Relaxed point defects in Dy6MoO12 (R-3)

Each is one defect in a periodic cell, named by the atoms that it adds and removes. Nearby atoms may have rearranged, and its site needn't be the most stable one. Unless it was free, the lattice is the bulk crystal's, which may come from another functional.

Mo in place of one O atom (Dy24Mo5O47, charge +6), relaxed in r2SCAN:
76
Lattice="-4.869 -8.4334 0 4.869 -8.4334 0 0 -5.6223 12.4121" pbc="T T T"
Mo -4.831 -8.437 0.02
Dy 0.863 -13.342 0.193
Dy -2.237 -10.895 0.287
Dy 1.518 -9.373 0.283
O 1.99 -11.469 0.598
O -0.738 -9.313 0.603
O -1.217 -12.852 0.655
O -3.697 -7.183 0.934
O 3.305 -8.036 1.046
O -4.28 -9.905 1.083
O -1.061 -6.781 1.984
O 1.634 -5.924 2.084
O -0.482 -4.006 2.105
O 0.808 -13.109 2.446
O 1.284 -9.594 2.467
O -1.946 -10.941 2.553
Dy -1.327 -13.002 2.837
Dy -0.776 -9.021 2.795
Dy 2.294 -11.582 2.852
Dy 1.557 -15.093 3.038
Mo 0.071 -5.596 3.021
Dy -4.021 -10.618 3.269
Dy 2.613 -8.067 3.275
O -0.636 -15.003 3.721
O 3.657 -9.993 3.705
O -2.754 -8.64 3.802
O -1.746 -5.297 4.046
O 0.414 -7.165 4.093
O 0.99 -4.483 4.237
O -1.016 -12.43 5.235
O 1.658 -11.492 5.309
O -0.216 -9.596 5.378
O -4.038 -10.385 5.498
O 2.653 -8.169 5.565
Dy -0.978 -14.704 5.801
Dy 3.588 -10.105 5.878
Dy -2.408 -9.049 5.872
Dy 2.722 -13.434 6.116
Mo 0.003 -11.21 6.187
Dy 0.75 -7.516 6.299
O 0.64 -16.193 6.362
Dy -3.414 -12.239 6.461
O -2.799 -14.292 6.836
O -1.638 -7.158 6.877
O 0.654 -13.622 6.999
O 4.082 -12.098 6.952
O -1.734 -10.828 7.145
Mo 1.252 -15.373 7.841
O 0.761 -10.974 7.812
O -1.098 -17.958 8.172
O 0.95 -7.585 8.528
O -3.569 -12.441 8.687
O 2.416 -14.146 8.855
O 1.832 -16.886 8.977
O -0.268 -15.053 9.003
Dy -2.545 -14.318 9.136
Dy 4.179 -11.866 9.207
Mo -0.148 -17.037 9.342
Dy 0.75 -12.796 9.426
Dy -1.017 -7.339 9.355
Dy -2.237 -10.783 9.546
Dy 1.501 -9.443 9.658
O -1.298 -12.706 9.93
O 2.265 -11.401 10.027
O -0.64 -9.342 9.979
O 0.45 -18.549 10.307
O -1.53 -16.628 10.486
O -0.493 -21.027 11.329
O -3.365 -14.469 11.258
O 3.704 -15.329 11.485
O 0.812 -13.126 11.643
O -1.998 -10.908 11.77
O 1.28 -9.639 11.852
Dy -1.406 -12.997 12.154
Dy 2.356 -11.631 12.239
Dy -0.807 -9.114 12.269

Mo in place of one O atom (Dy24Mo5O47, charge +8), loosely relaxed in r2SCAN:
76
Lattice="-4.869 -8.4334 0 4.869 -8.4334 0 0 -5.6223 12.4121" pbc="T T T"
Dy 0.843 -13.422 0.193
Dy 1.375 -9.48 0.171
Dy -2.276 -10.851 0.251
Mo 4.799 -8.51 0.364
O -1.218 -12.829 0.55
O 2.073 -11.527 0.48
O -0.724 -9.378 0.62
O 3.125 -8.087 0.947
O 0.934 -15.634 1.132
O 0.342 -1.619 1.183
O -0.474 -4.179 1.936
O -1.127 -6.881 2.049
O 1.612 -5.968 2.007
O 0.816 -13.074 2.419
O -2.037 -10.943 2.446
O 1.277 -9.677 2.426
Dy -1.387 -12.995 2.741
Dy 2.359 -11.593 2.735
Dy -0.792 -9.084 2.874
Mo 0.055 -5.61 3.004
Dy 1.555 -14.999 3.261
Dy 2.555 -8.052 3.255
Dy -3.977 -10.579 3.406
O -0.735 -14.956 3.565
O 3.638 -10.048 3.738
O -2.838 -8.672 3.734
O 0.491 -7.273 4.087
O -1.534 -5.245 4.083
O 1.101 -4.485 4.174
O -1.105 -12.319 5.434
O 1.572 -11.802 5.408
O -0.616 -9.665 5.417
O 1.288 -15.073 5.547
O 2.868 -8.022 5.506
Dy -0.795 -14.659 5.666
O -3.972 -10.307 5.653
Dy 3.468 -10.104 5.898
Dy -2.677 -8.605 5.895
Mo 0.124 -11.142 6.22
Dy 0.815 -7.826 6.248
Dy 2.866 -13.735 6.261
Dy -3.511 -12.275 6.351
O 4.097 -12.055 6.75
O -1.172 -7.227 6.923
O -2.566 -14.292 7.08
O 1.307 -9.837 7.135
O -0.326 -11.768 7.914
O -0.222 -15.194 7.957
O -0.885 -17.86 8.093
O 1.801 -17.426 8.259
O -3.697 -12.112 8.619
Mo -1.871 -14.931 8.674
O 2.971 -13.644 8.702
O 1.184 -7.202 8.768
Dy 3.907 -11.567 8.894
Dy -1.623 -7.385 9.087
Mo 0.291 -17.049 9.264
Dy -2.012 -10.966 9.383
Dy 0.925 -13.23 9.46
Dy 1.393 -9.365 9.488
O -1.649 -13.495 9.692
O -0.734 -9.24 9.795
O 1.991 -11.398 9.861
O -1.517 -16.295 9.981
Dy -4.251 -13.763 10.003
O 1.159 -15.613 10.118
O 0.406 -18.366 10.384
O -0.835 -6.721 11.239
O -0.442 -20.852 11.313
O -1.989 -11.076 11.517
O 0.698 -13.105 11.589
O -3.195 -14.403 11.711
O 1.302 -9.547 11.685
Dy 2.302 -11.566 12.121
Dy -0.802 -9.141 12.096
Dy -1.417 -13.063 12.328

Mo in place of one O atom (Dy24Mo5O47, charge +3, atomic moments summing to 0.9 μB), loosely relaxed in r2SCAN:
76
Lattice="-4.869 -8.4334 0 4.869 -8.4334 0 0 -5.6223 12.4121" pbc="T T T"
Dy 0.84 -13.405 0.109
Dy -2.271 -10.897 0.222
Dy 1.4 -9.491 0.152
Mo -0.025 -16.911 0.321
O 2.047 -11.542 0.514
O -1.212 -12.862 0.577
O -0.725 -9.406 0.601
O 3.172 -8.11 0.996
O -3.865 -7.218 1.144
O 0.439 -1.6 1.155
O -1.082 -6.893 2.044
O -0.492 -4.152 2.025
O 1.639 -5.974 2.064
O 0.846 -13.147 2.413
O 1.295 -9.661 2.413
O -1.992 -10.994 2.453
Dy -1.34 -13.049 2.824
Dy 2.322 -11.6 2.82
Dy -0.781 -9.122 2.89
Mo 0.049 -5.639 3.092
Dy 1.567 -15.068 3.328
Dy 2.576 -8.068 3.31
Dy -3.97 -10.643 3.386
O -0.699 -15.017 3.652
O 3.684 -10.032 3.684
O -2.814 -8.741 3.723
O 0.518 -7.226 4.137
O -1.542 -5.309 4.16
O 1.101 -4.484 4.198
O -1.019 -12.499 5.147
O 1.619 -11.536 5.123
O -0.455 -9.69 5.194
O 2.855 -8.121 5.53
O 1.342 -15.267 5.593
O -4.002 -10.384 5.598
Dy -0.717 -14.713 5.824
Dy 3.493 -10.21 5.893
Dy -2.522 -8.825 5.956
Mo 0.067 -11.29 6.19
Dy 2.731 -13.707 6.398
Dy -3.343 -12.316 6.443
Dy 0.839 -7.914 6.37
O 4.135 -12.118 6.812
O -1.175 -7.25 6.92
O -2.497 -14.366 7.11
O 0.683 -12.828 7.248
O -1.556 -11.024 7.245
O 1.041 -10.036 7.289
O -1.195 -17.925 8.099
O 1.619 -17.284 8.182
O -3.697 -12.318 8.693
O 1.119 -7.414 8.674
Mo -1.829 -15.03 8.838
O 3.185 -13.739 8.84
Dy 4.017 -11.489 8.999
Dy -1.723 -7.506 9.082
Mo -0.035 -16.758 9.156
Dy -2.402 -10.73 9.397
Dy 1.041 -13.307 9.492
Dy 1.387 -9.441 9.532
O -1.259 -13.547 9.701
Dy 0.532 -5.588 9.818
O 2.066 -11.456 9.937
O -0.773 -9.301 9.859
O 1.185 -15.516 10.156
O 0.449 -18.421 10.282
O -1.676 -16.448 10.289
O -0.874 -6.831 11.297
O -0.402 -20.997 11.35
O -3.21 -14.414 11.623
O -1.996 -11.077 11.584
O 0.747 -13.099 11.703
O 1.256 -9.648 11.779
Dy -0.822 -9.169 12.146
Dy -1.403 -13.092 12.232
Dy 2.31 -11.604 12.194

Mo in place of one O atom (Dy24Mo5O47, charge +5, atomic moments summing to 0.9 μB), loosely relaxed in r2SCAN:
76
Lattice="-4.869 -8.4334 0 4.869 -8.4334 0 0 -5.6223 12.4121" pbc="T T T"
Mo -4.806 -8.457 0.028
Dy 0.879 -13.357 0.184
Dy -2.189 -10.88 0.305
Dy 1.521 -9.366 0.28
O 2.009 -11.47 0.575
O -1.196 -12.856 0.666
O -0.709 -9.299 0.655
O 3.303 -8.058 1.048
O -3.712 -7.199 0.99
O -4.273 -9.917 1.118
O -1.039 -6.794 2.003
O 1.645 -5.916 2.096
O -0.486 -4.028 2.078
O 0.819 -13.129 2.454
O 1.3 -9.607 2.473
O -1.936 -10.942 2.559
Dy 2.309 -11.599 2.844
Dy -0.758 -9.025 2.847
Dy -1.321 -13.005 2.86
Mo 0.066 -5.598 3.011
Dy 1.5 -15.124 3.128
Dy -3.997 -10.579 3.328
Dy 2.629 -8.084 3.309
O -0.674 -14.997 3.75
O 3.66 -10.02 3.735
O -2.722 -8.677 3.854
O -1.748 -5.306 4.024
O 0.442 -7.148 4.117
O 0.964 -4.415 4.216
O -1.024 -12.449 5.236
O 1.632 -11.514 5.267
O -0.257 -9.612 5.373
O -4.085 -10.296 5.61
O 2.682 -8.178 5.599
Dy -1.009 -14.678 5.883
Dy 3.503 -10.16 5.931
Dy -2.417 -9.001 5.988
O 0.981 -15.756 6.052
Dy 2.668 -13.504 6.082
Mo 0.003 -11.222 6.208
Dy 0.743 -7.545 6.324
Dy -3.469 -12.229 6.445
O -2.924 -14.275 6.784
O 4.019 -12.177 6.971
O -1.499 -7.052 7.016
O 0.659 -13.4 7.142
O -1.703 -10.89 7.166
O 0.828 -10.809 7.776
Mo 1.148 -15.316 7.863
O -1.171 -18.078 8.207
O -0.722 -15.273 8.249
O 1.829 -17.075 8.623
O 0.936 -7.587 8.569
O -3.566 -12.432 8.665
Dy -2.591 -14.324 9.099
Mo -0.093 -17.036 9.244
O 2.091 -14.386 9.184
Dy 4.22 -11.782 9.227
Dy -1.071 -7.434 9.302
Dy 0.737 -12.67 9.404
Dy -2.256 -10.811 9.547
Dy 1.584 -9.396 9.664
O -1.29 -12.777 9.924
O -0.612 -9.396 9.963
O 2.287 -11.389 10.059
O 0.508 -18.596 10.289
O -1.308 -16.48 10.515
O -0.472 -21.042 11.342
O -3.297 -14.465 11.318
O 3.773 -15.351 11.462
O 0.804 -13.093 11.666
O -1.968 -10.933 11.778
O 1.331 -9.592 11.838
Dy -1.4 -13.023 12.162
Dy 2.379 -11.642 12.259
Dy -0.775 -9.126 12.263

Mo in place of one O atom (Dy24Mo5O47, charge +7, atomic moments summing to 0.9 μB), loosely relaxed in r2SCAN:
76
Lattice="-4.869 -8.4334 0 4.869 -8.4334 0 0 -5.6223 12.4121" pbc="T T T"
Dy 0.835 -13.404 0.137
Dy -2.274 -10.856 0.213
Dy 1.369 -9.464 0.163
Mo 4.801 -8.495 0.336
O -1.222 -12.832 0.535
O 2.062 -11.51 0.477
O -0.729 -9.373 0.621
O 3.125 -8.072 0.936
O 0.938 -15.614 1.105
O 0.342 -1.596 1.178
O -0.474 -4.172 1.948
O 1.609 -5.967 2.001
O -1.125 -6.886 2.052
O 0.816 -13.073 2.396
O -2.032 -10.948 2.435
O 1.273 -9.673 2.429
Dy -1.382 -13.003 2.728
Dy 2.355 -11.596 2.727
Dy -0.803 -9.086 2.874
Mo 0.057 -5.616 3.018
Dy 1.55 -14.998 3.25
Dy 2.56 -8.055 3.255
Dy -3.972 -10.588 3.405
O -0.736 -14.956 3.559
O 3.64 -10.064 3.733
O -2.846 -8.675 3.726
O 0.495 -7.254 4.1
O -1.535 -5.23 4.08
O 1.115 -4.493 4.173
O -1.096 -12.336 5.446
O -0.635 -9.67 5.414
O 1.303 -15.065 5.514
O 1.568 -11.802 5.455
O 2.876 -8.047 5.477
O -3.953 -10.334 5.648
Dy -0.795 -14.669 5.687
Dy 3.471 -10.124 5.899
Dy -2.689 -8.6 5.912
Mo 0.102 -11.123 6.243
Dy 2.866 -13.724 6.272
Dy 0.858 -7.783 6.302
Dy -3.475 -12.315 6.367
O 4.12 -12.056 6.769
O -1.169 -7.221 6.91
O -2.559 -14.362 7.091
O 1.296 -9.821 7.137
O -0.135 -15.166 7.9
O -0.39 -11.689 7.938
O -0.943 -17.799 8.076
O 1.813 -17.407 8.25
O -3.674 -12.175 8.608
Mo -1.811 -15.041 8.729
O 2.968 -13.635 8.694
O 1.181 -7.263 8.759
Dy 3.954 -11.527 8.924
Dy -1.652 -7.382 9.073
Mo 0.228 -16.943 9.241
Dy 0.908 -13.211 9.445
Dy -2.141 -10.851 9.411
Dy 1.361 -9.389 9.502
O -1.6 -13.595 9.713
O -0.754 -9.212 9.837
Dy -4.229 -13.821 9.946
O 2.018 -11.405 9.863
O -1.579 -16.397 10.137
O 1.14 -15.558 10.139
O 0.516 -18.386 10.292
O -0.84 -6.713 11.236
O -0.419 -20.864 11.276
O -1.979 -11.065 11.545
O 0.692 -13.091 11.587
O -3.198 -14.403 11.698
O 1.28 -9.581 11.712
Dy 2.303 -11.576 12.118
Dy -0.804 -9.13 12.117
Dy -1.426 -13.058 12.321

Mo in place of one Dy atom (Dy23Mo5O48, charge +3), loosely relaxed in r2SCAN:
76
Lattice="-4.869 -8.4334 0 4.869 -8.4334 0 0 -5.6223 12.4121" pbc="T T T"
Dy 1.426 -9.461 0.201
Dy 0.823 -13.46 0.305
Dy -2.281 -10.886 0.283
O 1.985 -11.546 0.616
O -0.791 -9.355 0.625
O -1.252 -12.844 0.675
O 3.227 -8.106 1.016
O 0.513 -1.545 1.042
O -3.826 -7.245 1.097
O -1.079 -6.815 2.033
O 1.603 -5.94 2.08
O -0.563 -4.071 2.079
O 1.216 -9.644 2.446
O 0.73 -13.148 2.538
O -2.033 -10.962 2.537
Dy -1.502 -13.039 2.928
Dy 2.228 -11.583 2.86
Dy -0.844 -9.06 2.904
Mo -0.041 -5.614 3.078
Dy 2.542 -8.062 3.189
Dy 1.398 -15.083 3.332
Dy -4.089 -10.568 3.3
O 3.557 -10.008 3.771
O -2.872 -8.679 3.812
O -0.821 -15.016 3.853
O 0.537 -7.201 4.104
O 1.075 -4.38 4.122
O -1.612 -5.382 4.192
O 1.473 -11.598 5.134
O -0.502 -9.681 5.179
O -1.057 -13.028 5.443
O -4.111 -10.347 5.577
O 2.991 -8.01 5.628
O 0.91 -15.173 5.689
Mo -0.955 -14.816 5.94
Dy 3.487 -10.213 5.989
Dy -2.569 -8.895 6.014
Dy 0.724 -7.725 6.332
Dy 2.533 -13.676 6.429
Dy -3.437 -12.303 6.361
Mo 0.162 -11.102 6.358
O -2.829 -14.405 6.674
O 4.042 -12.171 6.784
O -1.34 -7.207 6.761
O -1.598 -10.936 7.113
O 1.2 -9.854 7.205
O 0.676 -12.453 7.458
O -0.588 -15.041 7.749
O -0.98 -18.07 8.218
O 1.602 -17.234 8.271
O -3.603 -12.47 8.604
O 0.735 -7.467 8.609
O 2.859 -13.777 8.67
Dy -2.565 -14.429 9.003
Dy 4.042 -11.975 9.079
Dy -1.45 -7.406 9.081
Mo 0.076 -17.044 9.396
Dy -2.213 -10.961 9.512
Dy 0.873 -13.316 9.579
Dy 1.447 -9.385 9.566
O -1.241 -12.891 9.906
O 2.066 -11.457 9.936
O -0.762 -9.375 9.891
O -1.559 -16.419 10.156
O 1.006 -15.606 10.203
O 0.504 -18.444 10.42
O -3.313 -14.37 11.331
O -0.507 -20.929 11.378
O 3.753 -15.296 11.366
O -2.051 -10.983 11.744
O 0.765 -13.111 11.794
O 1.262 -9.591 11.774
Dy -1.448 -13.048 12.178
Dy 2.291 -11.597 12.215
Dy -0.849 -9.11 12.182
Mo 0.003 -5.641 12.377

Mo in place of one Dy atom (Dy23Mo5O48, charge +2, atomic moments summing to 0.9 μB), loosely relaxed in r2SCAN:
76
Lattice="-4.869 -8.4334 0 4.869 -8.4334 0 0 -5.6223 12.4121" pbc="T T T"
Dy 1.422 -9.453 0.205
Dy 0.821 -13.449 0.295
Dy -2.289 -10.88 0.268
O 1.985 -11.538 0.606
O -0.791 -9.356 0.619
O -1.252 -12.836 0.672
O 3.23 -8.104 1.02
O 0.512 -1.544 1.043
O -3.827 -7.236 1.1
O -1.071 -6.817 2.033
O 1.605 -5.928 2.073
O -0.565 -4.068 2.075
O 1.218 -9.629 2.443
O 0.734 -13.139 2.522
O -2.035 -10.951 2.532
Dy -1.5 -13.029 2.936
Dy 2.23 -11.574 2.865
Dy -0.845 -9.064 2.923
Mo -0.038 -5.614 3.083
Dy 2.553 -8.05 3.21
Dy 1.381 -15.072 3.346
Dy -4.09 -10.56 3.312
O -0.826 -14.991 3.829
O 3.557 -10 3.761
O -2.885 -8.67 3.799
O 0.553 -7.171 4.108
O 1.086 -4.369 4.116
O -1.608 -5.378 4.187
O 1.508 -11.617 5.114
O -0.513 -9.611 5.172
O -1.009 -12.993 5.469
O -4.127 -10.346 5.575
O 3 -8.017 5.631
O 0.924 -15.169 5.696
Mo -0.935 -14.822 5.978
Dy 3.436 -10.221 5.994
Dy -2.56 -8.906 6.011
Mo 0.106 -11.188 6.301
Dy 0.72 -7.771 6.335
Dy 2.526 -13.663 6.444
Dy -3.44 -12.307 6.367
O -2.839 -14.406 6.683
O 4.051 -12.169 6.796
O -1.344 -7.208 6.775
O -1.634 -10.931 7.104
O 1.188 -9.889 7.177
O 0.742 -12.51 7.461
O -0.614 -15.118 7.824
O -0.998 -18.074 8.221
O 1.601 -17.232 8.273
O -3.604 -12.475 8.616
O 0.739 -7.476 8.617
O 2.886 -13.782 8.7
Dy -2.555 -14.437 8.993
Dy 4.047 -11.968 9.076
Dy -1.446 -7.412 9.07
Mo 0.061 -17.024 9.378
Dy 0.874 -13.309 9.55
Dy -2.218 -10.958 9.494
Dy 1.445 -9.415 9.512
O -1.242 -12.886 9.908
O -0.764 -9.38 9.89
O 2.082 -11.466 9.957
O -1.575 -16.444 10.181
O 0.996 -15.6 10.206
O 0.504 -18.431 10.404
O -3.305 -14.372 11.345
O -0.498 -20.925 11.384
O 3.759 -15.291 11.366
O -2.052 -10.979 11.743
O 0.764 -13.104 11.796
O 1.258 -9.592 11.763
Dy -1.444 -13.046 12.174
Dy 2.288 -11.587 12.214
Dy -0.846 -9.107 12.175
Mo 0.003 -5.636 12.38

Dy in place of one Mo atom (Dy49Mo7O96, charge -3), relaxed in r2SCAN:
152
Lattice="9.7381 -5.6223 -6.206 -9.7381 -5.6223 -6.206 0 11.2446 -6.206" pbc="T T T"
Dy 0.856 -2.159 -15.363
Dy -2.297 0.338 -15.362
Dy 1.44 1.82 -15.362
O -1.232 -1.613 -14.906
O 2.014 -0.261 -14.907
O -0.781 1.876 -14.906
O 1.079 -4.356 -14.498
O -4.312 1.242 -14.498
O 3.231 3.112 -14.499
O -3.266 -3.13 -13.446
O 4.344 -1.265 -13.448
O -1.076 4.394 -13.448
O 0.766 -1.866 -13.017
O -1.996 0.27 -13.016
O 1.232 1.593 -13.017
Dy -1.433 -1.792 -12.654
Dy 2.27 -0.346 -12.654
Dy -0.836 2.138 -12.654
Dy 0.798 -7.81 -12.216
Dy -2.281 -5.276 -12.183
Dy 1.444 -3.822 -12.211
Dy -4.029 0.66 -12.211
Dy 5.711 0.663 -12.182
Dy -7.164 3.213 -12.217
Dy 2.587 3.161 -12.211
Dy -3.43 4.615 -12.183
Dy 6.365 4.596 -12.216
O 2.022 -5.876 -11.788
O -0.768 -3.739 -11.791
O -6.098 1.186 -11.789
O 3.623 1.205 -11.791
O -2.854 2.537 -11.792
O 4.078 4.688 -11.789
O -1.274 -7.191 -11.746
O 6.866 2.493 -11.745
O -5.593 4.699 -11.746
O -4.346 -4.346 -11.361
O 3.269 -2.5 -11.365
O -3.803 -1.58 -11.364
O 5.938 -1.59 -11.363
O 0.53 4.081 -11.365
O -1.593 5.938 -11.363
O 1.338 -9.803 -11.346
O -9.159 3.743 -11.347
O 7.821 6.06 -11.346
O 4.328 -6.905 -10.386
O -1.072 -1.226 -10.355
O -8.143 -0.296 -10.385
O 1.598 -0.316 -10.354
O -0.525 1.542 -10.354
O 3.818 7.2 -10.386
O -3.3 -8.649 -10.348
O 9.142 1.467 -10.349
O -5.839 7.183 -10.35
O 0.723 -7.443 -9.891
O -2.017 -5.323 -9.909
O 1.236 -4.006 -9.94
O -4.086 0.933 -9.94
O 5.618 0.914 -9.909
O -6.807 3.095 -9.891
O 2.851 3.072 -9.94
O 6.085 4.346 -9.891
O -3.602 4.406 -9.909
Dy 2.274 -5.983 -9.551
Dy -6.317 1.022 -9.552
Dy 4.044 4.959 -9.552
Dy -1.46 -7.401 -9.517
Dy -0.834 -3.467 -9.528
Dy 3.419 1.011 -9.528
Dy 7.141 2.435 -9.516
Dy -2.585 2.455 -9.528
Dy -5.68 4.965 -9.517
Mo 0 0 -9.309
Dy -4.045 -4.959 -9.067
Dy 5.68 -4.966 -9.102
Dy 2.584 -2.455 -9.09
Dy -7.141 -2.435 -9.103
Dy -3.42 -1.011 -9.091
Dy 6.317 -1.023 -9.067
Dy 0.834 3.466 -9.09
Dy -2.274 5.983 -9.067
Dy 1.46 7.401 -9.102
O 3.601 -4.407 -8.709
O -6.085 -4.346 -8.728
O -2.851 -3.072 -8.679
O 6.806 -3.095 -8.727
O -5.618 -0.915 -8.71
O 4.086 -0.933 -8.679
O -1.236 4.006 -8.678
O 2.017 5.323 -8.71
O -0.723 7.443 -8.728
O 5.839 -7.183 -8.269
O -9.142 -1.467 -8.269
O 0.524 -1.543 -8.264
O -1.599 0.316 -8.265
O 1.072 1.226 -8.264
O 3.3 8.649 -8.27
O -3.818 -7.201 -8.232
O 8.143 0.296 -8.234
O -4.329 6.905 -8.233
O -7.821 -6.061 -7.273
O 1.592 -5.939 -7.255
O -0.53 -4.081 -7.254
O 9.158 -3.743 -7.272
O -5.938 1.59 -7.256
O 3.803 1.58 -7.255
O -3.269 2.5 -7.254
O 4.346 4.346 -7.257
O -1.338 9.803 -7.272
O 5.593 -4.699 -6.872
O -6.866 -2.493 -6.874
O 1.274 7.191 -6.873
O -4.078 -4.688 -6.83
O 2.854 -2.537 -6.827
O -3.624 -1.205 -6.828
O 6.098 -1.186 -6.83
O 0.768 3.739 -6.828
O -2.022 5.875 -6.83
Dy -6.365 -4.596 -6.403
Dy 3.43 -4.615 -6.436
Dy -2.587 -3.162 -6.407
Dy 7.164 -3.213 -6.402
Dy -5.711 -0.663 -6.437
Dy 4.029 -0.66 -6.408
Dy -1.445 3.822 -6.408
Dy 2.281 5.276 -6.436
Dy -0.798 7.81 -6.402
Mo 0 -5.622 -6.206
Mo -4.869 2.811 -6.206
Mo 4.869 2.811 -6.206
Dy 0.836 -2.138 -5.965
Dy -2.27 0.346 -5.965
Dy 1.432 1.792 -5.964
O -1.233 -1.593 -5.602
O 1.996 -0.27 -5.602
O -0.766 1.866 -5.601
O 1.076 -4.394 -5.171
O -4.345 1.264 -5.171
O 3.266 3.129 -5.173
O -3.231 -3.113 -4.12
O 4.312 -1.242 -4.121
O -1.079 4.356 -4.121
O 0.781 -1.876 -3.713
O -2.014 0.261 -3.712
O 1.232 1.613 -3.712
Dy -1.441 -1.82 -3.256
Dy 2.296 -0.338 -3.256
Dy -0.857 2.158 -3.255
Mo -4.869 -2.811 -3.103
Mo 4.869 -2.811 -3.103
Mo 0 5.622 -3.103
Dy 0 0 0
